Relaxed surfaces of CaTiO3 (Pnma)

Miller indices refer to the conventional cell with roughly a = 5.4 Å, b = 7.6 Å, c = 5.4 Å. A slab's termination, or an adsorbate's site, needn't be the most stable one. Unless it was free, the lattice is the bulk crystal's, which may come from another functional.

A (001) slab (8 Ca, 24 O and 8 Ti atoms), relaxed in RPBE:
40
Lattice="5.545 0 0 0 7.7528 0 0 0 25.4941" pbc="T T F"
O 3.793 3.926 7.678
O 3.793 7.703 7.678
O 0.247 1.938 8.177
Ca 2.617 1.938 8.338
Ti 5.283 0.045 8.629
Ti 5.283 3.832 8.629
O 0.232 5.815 8.566
Ca 2.61 5.815 8.614
O 1.75 0.183 9.698
O 1.75 3.693 9.698
O 4.552 0.213 10.289
O 4.552 3.663 10.289
O 2.991 5.815 10.976
Ti 2.664 3.883 11.279
Ti 2.664 7.746 11.279
Ca 0.127 1.938 11.456
Ca 5.315 5.815 11.481
O 2.756 1.938 11.695
O 1.237 4.16 12.452
O 1.237 7.469 12.452
O 4.01 4.16 13.042
O 4.01 7.469 13.042
O 5.529 1.938 13.799
Ca 2.899 1.938 14.038
Ca 2.542 5.815 14.013
Ti 5.437 3.883 14.215
Ti 5.437 7.746 14.215
O 0.218 5.815 14.518
O 1.779 0.213 15.205
O 1.779 3.663 15.205
O 4.522 0.183 15.796
O 4.522 3.693 15.796
Ti 2.511 0.045 16.865
Ti 2.511 3.832 16.865
O 3.005 5.815 16.929
Ca 5.382 5.815 16.88
Ca 5.389 1.938 17.156
O 3.019 1.938 17.317
O 1.021 3.926 17.816
O 1.021 7.703 17.816

A (001) slab with OH added as an adsorbate (8 Ca, 1 H, 25 O and 8 Ti atoms, net moment 1 μB), relaxed in RPBE with the first 28 atoms held:
42
Lattice="5.545 0 0 0 7.7528 0 0 0 25.4941" pbc="T T F"
O 3.793 3.926 6.428
O 3.793 7.703 6.428
O 0.247 1.938 6.927
Ca 2.617 1.938 7.088
O 0.232 5.815 7.316
Ti 5.283 0.045 7.379
Ti 5.283 3.832 7.379
Ca 2.61 5.815 7.364
O 1.75 0.183 8.448
O 1.75 3.693 8.448
O 4.552 0.213 9.039
O 4.552 3.663 9.039
O 2.991 5.815 9.726
Ti 2.664 3.883 10.029
Ti 2.664 7.746 10.029
Ca 0.127 1.938 10.206
Ca 5.315 5.815 10.231
O 2.756 1.938 10.445
O 1.237 4.16 11.202
O 1.237 7.469 11.202
O 4.01 4.16 11.792
O 4.01 7.469 11.792
O 5.529 1.938 12.549
Ca 2.899 1.938 12.788
Ca 2.542 5.815 12.763
Ti 5.437 3.883 12.965
Ti 5.437 7.746 12.965
O 0.218 5.815 13.268
O 1.739 3.664 13.85
O 1.826 0.205 13.943
O 4.577 0.247 14.561
O 4.477 3.631 14.568
O 2.943 5.774 15.39
Ti 2.463 3.91 15.482
Ti 2.68 7.732 15.605
O 3.016 2.093 15.926
Ca 5.386 5.997 15.856
Ca 5.387 1.808 16.193
O 1.027 3.946 16.558
O 1.274 0.028 16.66
O 4.122 7.602 17.156
H 3.642 7.514 17.991

A (001) slab with OH added as an adsorbate (8 Ca, 1 H, 25 O and 8 Ti atoms, net moment 1 μB), relaxed in RPBE with the first 28 atoms held:
42
Lattice="5.545 0 0 0 7.7528 0 0 0 25.4941" pbc="T T F"
O 3.793 3.926 6.428
O 3.793 7.703 6.428
O 0.247 1.938 6.927
Ca 2.617 1.938 7.088
O 0.232 5.815 7.316
Ti 5.283 0.045 7.379
Ti 5.283 3.832 7.379
Ca 2.61 5.815 7.364
O 1.75 0.183 8.448
O 1.75 3.693 8.448
O 4.552 0.213 9.039
O 4.552 3.663 9.039
O 2.991 5.815 9.726
Ti 2.664 3.883 10.029
Ti 2.664 7.746 10.029
Ca 0.127 1.938 10.206
Ca 5.315 5.815 10.231
O 2.756 1.938 10.445
O 1.237 4.16 11.202
O 1.237 7.469 11.202
O 4.01 4.16 11.792
O 4.01 7.469 11.792
O 5.529 1.938 12.549
Ca 2.899 1.938 12.788
Ca 2.542 5.815 12.763
Ti 5.437 3.883 12.965
Ti 5.437 7.746 12.965
O 0.218 5.815 13.268
O 1.756 3.621 13.941
O 1.792 0.227 13.968
O 4.532 0.201 14.546
O 4.515 3.681 14.549
O 2.888 5.753 15.454
Ti 2.489 3.768 15.588
Ti 2.556 0.108 15.663
Ca 5.404 5.872 15.695
Ca 5.377 1.916 15.941
O 3.025 1.973 16.076
O 1.028 3.918 16.581
O 1.073 7.751 16.596
O 3.789 6.899 17.188
H 3.158 6.605 17.87
